Relaxed structures from a DFT study of these cases:
- a regular Si-Si bond with added H near the interface of SiO2 on Si(001) (model 3)
- a regular Si-Si bond near the interface of SiO2 on Si(001) (model 3)

They can include metastable forms and reference structures, such as a clean host or a free molecule. Learned potentials proposed many of the starting structures, and made any amorphous part.

A periodic cell (H7O69Si133, net moment 1 μB), relaxed in r2SCAN:
209
Lattice="10.8886 0 0 0 10.8886 0 0.5359 0.1607 30.0152" pbc="T T T"
O 2.812 8.217 0.122
O 8.322 2.729 0.226
Si 4.412 4.12 0.628
Si 1.653 7.128 0.576
Si 3.932 9.34 0.594
Si 1.287 1.331 0.702
Si 7.456 7.405 0.742
Si 9.147 9.123 0.722
Si 7.256 1.587 0.762
Si 9.43 3.806 0.809
Si 2.819 5.433 1.814
Si 2.835 0.063 1.937
Si 8.324 5.548 1.945
Si 0.097 8.233 1.947
Si 5.58 8.237 1.912
Si 5.687 2.792 2.05
Si 8.31 10.868 2.075
Si 0.046 2.659 2.157
Si 4.224 6.786 3.227
Si 4.233 1.405 3.304
Si 1.495 4.119 3.299
Si 1.465 9.595 3.316
Si 6.993 4.191 3.38
Si 9.721 6.815 3.352
Si 6.846 9.59 3.381
Si 9.639 1.295 3.492
Si 2.86 8.177 4.603
Si 5.539 0.063 4.739
Si 2.863 2.763 4.661
Si 8.301 2.763 4.735
Si 0.17 5.461 4.713
Si 5.561 5.495 4.691
Si 8.286 8.193 4.662
Si 0.156 10.874 4.783
Si 4.216 4.117 6.043
Si 1.529 6.842 6.037
Si 6.935 6.847 6.047
Si 4.182 9.537 6.032
Si 1.513 1.4 6.058
Si 6.923 1.416 6.082
Si 9.689 4.099 6.072
Si 9.642 9.524 6.076
Si 0.15 2.737 7.431
Si 5.568 2.772 7.423
Si 2.871 5.479 7.413
Si 8.302 5.468 7.392
Si 0.139 8.173 7.404
Si 5.568 8.205 7.402
Si 2.844 10.905 7.403
Si 8.3 10.924 7.418
Si 4.205 1.389 8.743
Si 9.667 1.383 8.797
Si 1.511 4.104 8.769
Si 6.949 4.121 8.775
Si 4.231 6.837 8.787
Si 9.668 6.814 8.753
Si 1.484 9.546 8.769
Si 6.927 9.566 8.764
Si 5.559 0.054 10.099
Si 2.873 2.742 10.124
Si 8.301 2.762 10.146
Si 5.606 5.479 10.145
Si 11.027 5.455 10.106
Si 2.855 8.201 10.136
Si 8.29 8.172 10.09
Si 11.022 10.888 10.147
Si 1.527 1.366 11.478
Si 6.893 1.409 11.475
Si 4.245 4.102 11.486
Si 9.674 4.136 11.499
Si 1.496 6.797 11.47
Si 6.967 6.838 11.515
Si 9.629 9.507 11.468
Si 4.229 9.587 11.474
Si 11.056 2.746 12.786
Si 2.904 5.471 12.829
Si 10.974 8.107 12.81
Si 5.597 8.239 12.821
Si 8.214 10.867 12.764
Si 5.587 2.783 12.902
Si 8.334 5.495 12.909
Si 2.893 10.926 12.876
Si 9.584 1.379 13.993
Si 1.478 9.464 14.076
Si 1.553 4.075 14.151
Si 4.254 6.892 14.169
Si 4.262 1.395 14.286
Si 6.955 4.167 14.28
Si 9.683 6.823 14.349
Si 6.921 9.554 14.258
Si 10.697 10.616 15.173
Si 8.335 2.681 15.483
Si 2.773 8.146 15.503
Si 2.986 2.864 15.607
Si 11.086 5.348 15.571
Si 5.693 5.693 15.595
Si 8.293 8.25 15.68
Si 5.585 10.901 15.675
O 0.347 0.333 16.584
Si 10.082 3.579 16.738
Si 4.154 4.507 16.791
Si 3.949 9.628 16.838
Si 7.269 1.174 16.932
O 2.175 2.14 16.855
Si 1.767 6.498 16.883
Si 0.637 1.789 17.237
Si 6.81 7.089 17.187
O 2.97 5.496 17.362
O 8.438 0.139 17.474
H 3.031 10.57 17.532
Si 8.8 9.439 17.615
O 4.957 3.925 18.081
H 9.674 3.989 18.098
O 6.753 2.007 18.235
O 10.255 9.013 18.228
O 1.119 7.064 18.266
Si 5.267 8.505 18.351
H 7.897 8.936 18.679
O 0.478 1.529 18.805
Si 6.26 3.408 18.874
O 7.487 4.48 18.895
O 9.512 6.483 18.887
Si 10.681 7.623 18.982
Si 7.934 6.051 19.084
O 5.81 9.823 19.205
O 4.675 7.483 19.502
Si 10.912 1.215 20.297
O 5.757 3.142 20.371
O 9.295 1.051 20.481
O 11.062 8.018 20.504
O 7.7 6.359 20.681
Si 5.577 10.357 20.722
O 4.654 0.782 20.818
O 0.682 10.685 20.754
O 0.526 2.473 21.147
O 3.176 2.893 21.055
Si 4.492 7.621 21.114
Si 4.672 2.34 21.257
O 7.014 10.742 21.333
Si 10.935 9.351 21.421
O 2.983 7.175 21.481
O 4.824 9.159 21.524
Si 8.563 0.134 21.612
O 1.529 4.866 21.586
O 9.347 9.605 21.661
Si 1.77 3.256 21.792
O 5.49 6.659 21.935
Si 6.997 6.121 22.13
Si 2.323 6.016 22.397
O 6.998 4.559 22.585
O 5.203 2.552 22.776
O 0.799 9.116 22.823
O 8.72 0.884 23.025
O 3.522 5.23 23.15
O 1.747 2.757 23.321
O 7.681 6.974 23.331
O 1.398 6.67 23.541
Si 6.237 3.516 23.576
H 2.242 3.232 23.996
Si 0.663 8.028 24.007
O 10.011 7.682 24.236
O 7.257 2.572 24.396
Si 8.115 1.203 24.478
O 5.418 4.386 24.673
Si 3.992 5.133 24.683
Si 8.555 7.204 24.674
O 7.192 10.827 24.94
O 4.102 6.599 25.331
O 2.835 4.228 25.379
O 1.291 8.604 25.36
O 9.369 1.446 25.47
O 8.665 5.801 25.493
O 7.957 8.37 25.639
O 5.446 8.864 25.749
H 2.827 10.571 25.813
Si 6.903 9.569 25.927
O 0.78 2.731 26.179
Si 4.564 7.683 26.441
Si 2.145 9.439 26.449
Si 10.172 2.249 26.616
Si 2.067 3.583 26.647
O 9.341 3.605 26.953
Si 8.961 5.185 26.962
O 3.253 8.402 27.065
O 3.131 2.605 27.366
O 5.292 4.169 27.422
O 6.974 10.182 27.433
O 1.672 4.804 27.616
O 10.199 6.026 27.625
O 5.421 6.853 27.55
O 1.144 10.006 27.589
O 5.413 1.457 27.711
O 10.347 1.201 27.847
O 7.617 5.364 27.838
Si 4.595 2.819 28.013
Si 6.034 5.456 28.105
Si 6.173 0.238 28.477
Si 0.576 5.554 28.532
Si 11.027 10.8 28.571
O 9.923 9.76 29.16
O 1.346 6.77 29.269
H 7.712 7.325 29.323
O 5.097 10.204 29.265
O 7.216 0.934 29.486
O 4.456 3.096 29.604
O 10.89 4.481 29.585
H 2.348 2.425 29.718
O 5.776 5.365 29.709
O 0.92 0.394 29.897

A periodic cell (H7O69Si133, charge -1), relaxed in r2SCAN:
209
Lattice="10.8886 0 0 0 10.8886 0 0.5359 0.1607 30.0152" pbc="T T T"
O 2.804 8.184 0.137
O 8.318 2.698 0.235
Si 4.388 4.106 0.643
Si 1.649 7.094 0.598
Si 3.921 9.309 0.616
Si 1.271 1.284 0.716
Si 7.444 7.368 0.75
Si 9.128 9.093 0.726
Si 7.24 1.565 0.77
Si 9.434 3.765 0.825
Si 2.806 5.406 1.845
Si 5.569 8.2 1.926
Si 2.819 0.025 1.958
Si 8.319 5.511 1.951
Si 0.079 8.2 1.953
Si 5.668 2.765 2.053
Si 8.289 10.835 2.081
Si 0.039 2.615 2.177
Si 4.215 6.753 3.248
Si 4.221 1.372 3.319
Si 1.484 4.079 3.321
Si 1.448 9.553 3.333
Si 6.983 4.153 3.386
Si 9.709 6.778 3.364
Si 6.834 9.552 3.396
Si 9.624 1.251 3.505
Si 2.845 8.138 4.621
Si 2.852 2.724 4.685
Si 8.287 2.721 4.745
Si 0.155 5.422 4.73
Si 5.551 5.454 4.701
Si 8.271 8.151 4.679
Si 5.525 0.024 4.755
Si 0.138 10.831 4.801
Si 4.167 9.497 6.048
Si 1.498 1.356 6.076
Si 6.913 1.375 6.099
Si 4.21 4.079 6.063
Si 9.675 4.055 6.086
Si 1.517 6.8 6.056
Si 6.918 6.799 6.063
Si 9.627 9.478 6.095
Si 0.133 2.693 7.449
Si 5.561 2.73 7.442
Si 2.862 5.439 7.434
Si 8.283 5.416 7.409
Si 11.013 8.128 7.424
Si 5.548 8.156 7.418
Si 2.83 10.861 7.423
Si 8.284 10.877 7.438
Si 4.198 1.345 8.758
Si 9.652 1.335 8.82
Si 1.503 4.058 8.782
Si 6.942 4.069 8.808
Si 4.214 6.796 8.819
Si 9.65 6.761 8.762
Si 1.467 9.505 8.791
Si 6.908 9.512 8.778
Si 2.868 2.696 10.136
Si 11.007 5.4 10.113
Si 8.277 8.12 10.098
Si 5.545 10.889 10.114
Si 8.289 2.697 10.186
Si 5.595 5.432 10.17
Si 2.827 8.163 10.168
Si 11.012 10.85 10.177
Si 1.526 1.331 11.505
Si 6.872 1.333 11.512
Si 4.235 4.046 11.505
Si 9.684 4.069 11.524
Si 1.456 6.745 11.481
Si 6.968 6.79 11.533
Si 9.609 9.458 11.479
Si 4.201 9.562 11.503
Si 11.072 2.696 12.842
Si 2.872 5.423 12.818
Si 10.923 8.048 12.829
Si 5.564 8.186 12.812
Si 8.2 10.788 12.808
Si 5.566 2.711 12.93
Si 8.322 5.405 12.914
Si 2.871 10.902 12.932
Si 9.605 1.287 14.022
Si 4.278 6.776 14.133
Si 1.437 9.404 14.08
Si 1.587 4.043 14.211
Si 6.912 4.114 14.28
Si 6.875 9.474 14.284
Si 4.22 1.396 14.377
Si 9.641 6.744 14.364
Si 10.924 10.757 15.333
Si 2.831 8.109 15.426
Si 8.373 2.66 15.463
Si 5.915 5.85 15.515
Si 11.139 5.376 15.598
Si 3.116 3.013 15.749
Si 8.231 8.142 15.7
Si 5.609 10.899 15.691
O 1.095 0.898 16.053
Si 10.104 3.624 16.732
Si 4.393 4.687 16.752
Si 3.974 9.59 16.788
Si 9.483 9.735 16.841
Si 7.346 1.145 16.931
Si 1.881 6.531 16.881
Si 0.852 2.021 17.195
O 2.357 2.642 17.214
O 3.156 5.62 17.352
O 8.455 10.912 17.418
H 3.02 10.509 17.472
Si 7.231 7.626 17.775
O 5.157 4.03 18.049
H 9.674 3.989 18.095
O 10.253 8.981 18.094
O 6.901 2.032 18.238
O 1.228 7.13 18.253
Si 5.259 8.623 18.426
O 0.371 1.241 18.537
H 7.912 8.642 18.691
Si 6.405 3.442 18.869
Si 10.756 7.676 18.925
O 7.629 4.515 18.989
O 9.707 6.425 19.006
Si 8.114 6.061 19.248
O 5.666 10.013 19.236
O 4.638 7.621 19.58
Si 10.952 1.29 20.115
O 5.866 3.126 20.357
O 11.125 8.195 20.421
O 9.359 1.233 20.48
O 0.685 2.673 20.652
Si 5.581 10.481 20.771
O 0.727 10.845 20.775
O 7.91 6.321 20.859
O 4.596 0.854 20.951
O 3.278 3.093 20.985
Si 4.718 2.436 21.248
Si 4.574 7.721 21.19
O 7.045 10.939 21.261
O 1.587 5.043 21.432
Si 10.956 9.486 21.371
Si 1.794 3.42 21.545
Si 8.595 0.288 21.564
O 3.061 7.347 21.619
O 4.993 9.23 21.637
O 9.367 9.752 21.594
O 5.565 6.674 21.92
Si 7.061 6.144 22.218
Si 2.333 6.123 22.374
O 7.042 4.593 22.705
O 5.191 2.652 22.786
O 0.766 9.196 22.797
O 8.702 0.979 23.022
O 1.55 2.861 23.043
O 3.478 5.275 23.149
O 7.663 7.029 23.439
O 1.332 6.72 23.489
Si 6.221 3.554 23.64
H 2.028 3.249 23.783
Si 0.654 8.102 23.973
O 10.011 7.783 24.294
Si 8.075 1.207 24.481
O 7.188 2.562 24.474
O 5.37 4.424 24.713
Si 3.926 5.136 24.682
Si 8.579 7.248 24.748
O 7.182 10.794 24.909
O 2.768 4.187 25.321
O 1.357 8.669 25.298
O 4.007 6.588 25.371
O 9.314 1.427 25.503
O 8.727 5.827 25.531
O 7.967 8.38 25.742
O 5.44 8.826 25.731
Si 6.88 9.565 25.932
H 2.84 10.635 25.879
O 0.744 2.683 26.141
Si 4.533 7.676 26.447
Si 2.15 9.474 26.45
Si 10.142 2.23 26.626
Si 2.018 3.561 26.605
O 9.345 3.605 26.973
Si 8.951 5.183 26.998
O 3.248 8.436 27.079
O 3.082 2.608 27.358
O 5.24 4.162 27.431
O 6.916 10.207 27.423
O 1.601 4.789 27.558
O 5.388 6.843 27.556
O 1.103 9.991 27.572
O 5.348 1.452 27.738
O 10.151 6.022 27.724
O 7.573 5.336 27.821
O 10.331 1.194 27.866
Si 4.536 2.819 28.025
Si 5.995 5.442 28.108
Si 6.128 0.24 28.492
Si 0.563 5.517 28.556
Si 11 10.778 28.577
O 9.896 9.736 29.161
O 1.369 6.715 29.281
H 7.695 7.291 29.331
O 5.077 10.188 29.289
O 7.189 0.935 29.482
O 4.396 3.103 29.613
O 10.921 4.42 29.607
H 2.327 2.369 29.722
O 5.752 5.347 29.714
O 0.903 0.349 29.905

A periodic cell (H7O69Si133, net moment 1 μB), relaxed in r2SCAN:
209
Lattice="10.8886 0 0 0 10.8886 0 0.5359 0.1607 30.0152" pbc="T T T"
O 2.808 8.189 0.137
O 8.322 2.704 0.237
Si 4.393 4.111 0.642
Si 1.652 7.101 0.593
Si 3.924 9.315 0.611
Si 1.274 1.29 0.712
Si 7.448 7.373 0.746
Si 9.132 9.096 0.724
Si 7.245 1.571 0.768
Si 9.439 3.771 0.822
Si 2.81 5.413 1.841
Si 8.324 5.517 1.946
Si 5.574 8.207 1.92
Si 2.824 0.031 1.954
Si 0.084 8.206 1.95
Si 5.674 2.771 2.052
Si 8.296 10.84 2.078
Si 0.045 2.622 2.174
Si 4.221 6.76 3.242
Si 4.226 1.378 3.313
Si 1.49 4.087 3.316
Si 1.454 9.561 3.327
Si 6.989 4.161 3.382
Si 9.714 6.784 3.358
Si 6.839 9.558 3.39
Si 9.63 1.257 3.5
Si 2.851 8.146 4.614
Si 5.531 0.031 4.747
Si 2.857 2.731 4.677
Si 8.294 2.728 4.738
Si 0.16 5.429 4.723
Si 5.558 5.462 4.696
Si 8.276 8.157 4.671
Si 0.144 10.837 4.795
Si 1.524 6.808 6.046
Si 4.173 9.504 6.04
Si 1.504 1.363 6.068
Si 6.919 1.381 6.088
Si 4.217 4.086 6.052
Si 9.682 4.062 6.078
Si 6.926 6.808 6.058
Si 9.632 9.483 6.086
Si 0.14 2.699 7.44
Si 5.567 2.737 7.43
Si 2.869 5.446 7.421
Si 8.292 5.423 7.4
Si 11.02 8.135 7.413
Si 5.554 8.166 7.409
Si 2.836 10.869 7.414
Si 8.29 10.883 7.426
Si 4.205 1.354 8.746
Si 9.66 1.338 8.807
Si 1.513 4.064 8.769
Si 6.95 4.073 8.793
Si 4.219 6.804 8.805
Si 9.662 6.767 8.754
Si 1.471 9.512 8.778
Si 6.914 9.523 8.769
Si 2.874 2.702 10.126
Si 11.021 5.404 10.101
Si 8.288 8.131 10.084
Si 5.55 10.901 10.103
Si 8.297 2.701 10.17
Si 5.602 5.438 10.15
Si 2.832 8.17 10.152
Si 11.019 10.856 10.166
Si 1.533 1.336 11.494
Si 6.886 1.338 11.502
Si 4.246 4.056 11.488
Si 9.702 4.064 11.502
Si 1.464 6.756 11.472
Si 6.975 6.795 11.508
Si 9.617 9.465 11.469
Si 4.198 9.576 11.483
Si 11.081 2.697 12.835
Si 2.877 5.421 12.802
Si 10.933 8.059 12.822
Si 5.581 8.211 12.774
Si 8.213 10.794 12.801
Si 5.566 2.713 12.911
Si 8.352 5.419 12.873
Si 2.871 10.908 12.923
Si 9.617 1.289 14.021
Si 4.251 6.842 14.088
Si 1.44 9.411 14.08
Si 1.588 4.055 14.205
Si 6.989 4.08 14.228
Si 9.653 6.739 14.346
Si 6.872 9.482 14.265
Si 4.235 1.394 14.365
Si 10.903 10.736 15.332
Si 5.819 5.735 15.408
Si 2.824 8.129 15.447
Si 8.4 2.647 15.482
Si 11.139 5.375 15.6
Si 3.114 3.005 15.727
Si 8.184 8.088 15.665
Si 5.608 10.895 15.688
O 1.065 0.858 16.089
Si 10.123 3.622 16.749
Si 4.365 4.678 16.828
Si 3.971 9.611 16.805
Si 9.438 9.699 16.842
Si 7.332 1.139 16.929
Si 1.865 6.54 16.887
Si 0.86 2.006 17.214
O 2.373 2.623 17.193
O 3.14 5.627 17.377
O 8.429 10.888 17.408
H 3.019 10.538 17.477
Si 7.189 7.586 17.789
O 5.155 4.047 18.099
H 9.682 3.996 18.105
O 10.21 8.961 18.09
O 6.882 2.029 18.228
O 1.209 7.141 18.25
Si 5.228 8.624 18.454
O 0.385 1.249 18.563
H 7.895 8.646 18.602
Si 6.407 3.425 18.905
Si 10.739 7.672 18.939
O 7.63 4.499 19.003
O 9.69 6.42 19.005
Si 8.11 6.042 19.282
O 5.676 9.999 19.256
O 4.596 7.622 19.59
Si 10.955 1.29 20.144
O 5.871 3.094 20.38
O 11.11 8.2 20.422
O 9.358 1.225 20.485
O 0.683 2.672 20.679
Si 5.583 10.47 20.797
O 0.729 10.839 20.792
O 7.909 6.313 20.88
O 4.591 0.836 20.968
O 3.279 3.082 20.989
Si 4.556 7.711 21.209
Si 4.711 2.418 21.277
O 7.048 10.934 21.271
O 1.591 5.035 21.446
Si 10.956 9.483 21.394
Si 8.597 0.289 21.583
Si 1.8 3.414 21.569
O 3.045 7.345 21.641
O 9.366 9.751 21.609
O 4.997 9.213 21.651
O 5.554 6.65 21.902
Si 7.045 6.13 22.238
Si 2.327 6.115 22.4
O 7.032 4.575 22.706
O 5.184 2.638 22.809
O 0.774 9.179 22.806
O 8.706 0.99 23.03
O 1.569 2.85 23.063
O 3.482 5.271 23.161
O 1.321 6.704 23.511
O 7.628 7.022 23.457
Si 6.218 3.544 23.659
H 2.037 3.239 23.809
Si 0.639 8.088 23.988
O 9.986 7.777 24.263
Si 8.08 1.204 24.496
O 7.187 2.556 24.489
O 5.372 4.426 24.724
Si 3.927 5.134 24.697
Si 8.566 7.243 24.755
O 7.19 10.785 24.907
O 2.77 4.181 25.327
O 1.32 8.649 25.324
O 4.007 6.59 25.377
O 9.319 1.424 25.513
O 8.728 5.821 25.531
O 5.44 8.828 25.734
O 7.967 8.375 25.753
H 2.821 10.62 25.847
Si 6.882 9.563 25.938
O 0.744 2.685 26.15
Si 2.138 9.471 26.449
Si 4.531 7.681 26.452
Si 10.142 2.232 26.637
Si 2.019 3.56 26.615
O 9.341 3.606 26.981
Si 8.951 5.183 27.002
O 3.245 8.441 27.078
O 3.083 2.609 27.368
O 5.236 4.17 27.436
O 6.92 10.212 27.425
O 1.606 4.796 27.56
O 5.385 6.851 27.563
O 1.111 10.005 27.58
O 5.356 1.461 27.737
O 10.151 6.025 27.723
O 7.572 5.344 27.822
O 10.33 1.201 27.88
Si 4.539 2.823 28.029
Si 5.995 5.449 28.111
Si 6.132 0.247 28.491
Si 0.566 5.524 28.554
Si 11.002 10.784 28.583
O 9.9 9.737 29.162
O 1.369 6.723 29.281
H 7.699 7.295 29.328
O 5.078 10.196 29.287
O 7.192 0.938 29.485
O 4.402 3.104 29.619
O 10.927 4.427 29.608
H 2.329 2.371 29.715
O 5.756 5.354 29.719
O 0.899 0.351 29.917

A periodic cell (H7O69Si133, charge -1), relaxed in r2SCAN:
209
Lattice="10.8886 0 0 0 10.8886 0 0.5359 0.1607 30.0152" pbc="T T T"
O 2.804 8.221 0.136
O 8.31 2.729 0.229
Si 4.395 4.12 0.621
Si 1.652 7.126 0.593
Si 3.933 9.337 0.613
Si 1.283 1.308 0.708
Si 9.135 9.116 0.735
Si 7.244 1.58 0.756
Si 9.419 3.8 0.83
Si 7.439 7.402 0.762
Si 2.808 5.431 1.832
Si 5.565 8.233 1.942
Si 2.828 0.063 1.96
Si 5.668 2.79 2.046
Si 8.308 5.545 1.967
Si 0.081 8.229 1.961
Si 8.289 10.866 2.083
Si 10.917 2.637 2.167
Si 4.212 1.421 3.329
Si 1.469 4.117 3.313
Si 4.198 6.791 3.257
Si 1.432 9.605 3.336
Si 6.961 4.194 3.397
Si 9.697 6.822 3.376
Si 6.824 9.6 3.404
Si 9.604 1.296 3.511
Si 2.817 8.184 4.625
Si 2.836 2.778 4.693
Si 0.143 5.464 4.736
Si 5.532 5.502 4.723
Si 8.262 8.206 4.69
Si 5.511 0.074 4.764
Si 8.268 2.768 4.756
Si 0.117 10.886 4.815
Si 4.126 9.559 6.046
Si 1.467 1.428 6.09
Si 6.888 1.431 6.115
Si 4.179 4.139 6.089
Si 9.654 4.108 6.096
Si 1.491 6.852 6.073
Si 6.901 6.868 6.077
Si 9.602 9.539 6.121
Si 2.794 0.042 7.431
Si 8.272 5.482 7.416
Si 5.503 8.228 7.413
Si 10.992 8.19 7.446
Si 8.249 0.051 7.468
Si 5.533 2.788 7.463
Si 11.002 2.769 7.483
Si 2.829 5.502 7.471
Si 4.141 1.425 8.779
Si 9.633 1.399 8.839
Si 6.918 4.146 8.808
Si 1.46 4.15 8.85
Si 9.628 6.827 8.787
Si 4.19 6.876 8.84
Si 1.444 9.574 8.813
Si 6.816 9.599 8.789
Si 8.178 8.171 10.051
Si 5.458 0.093 10.161
Si 2.827 2.77 10.191
Si 8.277 2.796 10.178
Si 5.563 5.497 10.184
Si 11.002 5.534 10.209
Si 2.83 8.263 10.201
Si 10.971 10.897 10.204
Si 9.491 9.486 11.409
Si 6.809 1.481 11.482
Si 1.491 1.378 11.55
Si 4.2 4.155 11.555
Si 9.653 4.154 11.554
Si 6.925 6.847 11.555
Si 1.473 6.927 11.582
Si 4.142 9.652 11.61
Si 8.123 10.902 12.7
Si 11.044 2.771 12.848
Si 10.815 8.207 12.844
Si 2.881 5.548 12.911
Si 5.572 8.273 12.857
Si 5.573 2.853 12.97
Si 8.294 5.481 12.956
Si 2.834 0.139 13.065
Si 9.636 1.247 13.937
Si 1.582 4.094 14.225
Si 4.257 6.967 14.259
Si 6.924 9.577 14.259
Si 4.274 1.502 14.38
Si 6.981 4.149 14.374
Si 9.682 6.76 14.35
Si 10.334 9.895 14.413
Si 1.604 10.169 14.917
Si 8.405 2.542 15.487
Si 11.091 5.321 15.644
Si 2.794 8.265 15.625
Si 8.445 8.347 15.63
Si 3.106 3.048 15.744
Si 5.776 5.792 15.688
Si 5.567 10.896 15.674
O 1.556 0.479 16.081
Si 10.233 3.358 16.684
Si 7.222 1.114 16.934
Si 4.195 4.724 16.931
Si 1.728 6.612 16.927
H 10.564 10.333 16.938
Si 4.13 9.566 17.003
Si 1.003 1.66 17.064
O 2.37 2.547 17.172
Si 7.073 7.097 17.24
Si 9.293 9.706 17.288
O 2.964 5.677 17.488
O 8.238 10.912 17.627
H 3.313 10.468 17.865
O 6.6 2.011 18.146
H 9.902 3.618 18.111
O 4.964 4.104 18.234
O 0.958 7.321 18.189
Si 5.538 8.43 18.414
O 0.527 1.05 18.501
O 9.619 8.808 18.633
Si 6.266 3.404 18.877
O 7.583 4.356 18.886
Si 8.025 5.913 19.124
O 9.645 6.192 19.07
Si 10.542 7.547 19.107
O 6.126 9.707 19.301
O 4.845 7.442 19.551
Si 11.044 1.082 20.067
O 9.444 1.018 20.425
O 5.87 3.082 20.399
O 11.071 7.952 20.591
O 0.74 2.456 20.662
O 7.707 6.241 20.711
O 0.794 10.615 20.722
O 4.767 0.707 20.775
Si 5.748 10.31 20.752
O 3.304 2.842 21.05
Si 4.606 7.599 21.144
Si 4.781 2.256 21.248
O 1.638 4.864 21.379
O 7.132 10.805 21.409
O 3.072 7.19 21.473
Si 11.015 9.327 21.451
Si 8.695 0.188 21.615
Si 1.821 3.24 21.558
O 4.976 9.128 21.569
O 9.455 9.655 21.756
O 5.531 6.608 22.019
Si 7.034 6.048 22.169
Si 2.366 5.986 22.292
O 7.027 4.495 22.654
O 5.278 2.437 22.785
O 0.891 9.098 22.854
O 8.82 0.999 23.008
O 1.531 2.763 23.076
O 3.512 5.167 23.096
O 7.74 6.918 23.346
O 1.385 6.593 23.422
Si 6.247 3.441 23.611
H 1.969 3.207 23.808
Si 0.716 7.954 23.978
O 10.06 7.645 24.238
Si 8.166 1.183 24.467
O 7.263 2.526 24.473
Si 3.961 5.087 24.634
O 5.363 4.297 24.668
Si 8.608 7.164 24.685
O 7.278 10.76 24.876
O 2.769 4.227 25.327
O 4.11 6.557 25.283
O 1.365 8.454 25.356
O 9.392 1.4 25.5
O 8.709 5.761 25.51
O 8.007 8.329 25.655
O 5.494 8.812 25.685
H 2.79 10.512 25.773
Si 6.943 9.533 25.891
O 0.79 2.699 26.154
Si 4.603 7.64 26.385
Si 2.162 9.362 26.431
Si 10.197 2.213 26.631
Si 2.066 3.569 26.62
O 9.373 3.571 26.981
Si 8.989 5.152 26.983
O 3.318 8.378 27.045
O 3.15 2.601 27.32
O 5.328 4.135 27.412
O 6.959 10.175 27.39
O 5.462 6.813 27.492
O 1.67 4.764 27.625
O 10.218 6.006 27.642
O 1.141 9.919 27.564
O 5.397 1.43 27.719
O 10.403 1.167 27.857
O 7.644 5.329 27.857
Si 4.598 2.805 28.004
Si 6.055 5.428 28.093
Si 6.178 0.215 28.468
Si 0.592 5.532 28.551
Si 11.061 10.745 28.567
O 9.934 9.74 29.169
O 1.371 6.751 29.272
H 7.682 7.327 29.343
O 5.121 10.179 29.279
O 7.231 0.925 29.462
O 4.431 3.104 29.588
O 10.894 4.478 29.614
H 2.327 2.418 29.726
O 5.76 5.362 29.692
O 0.986 0.332 29.875
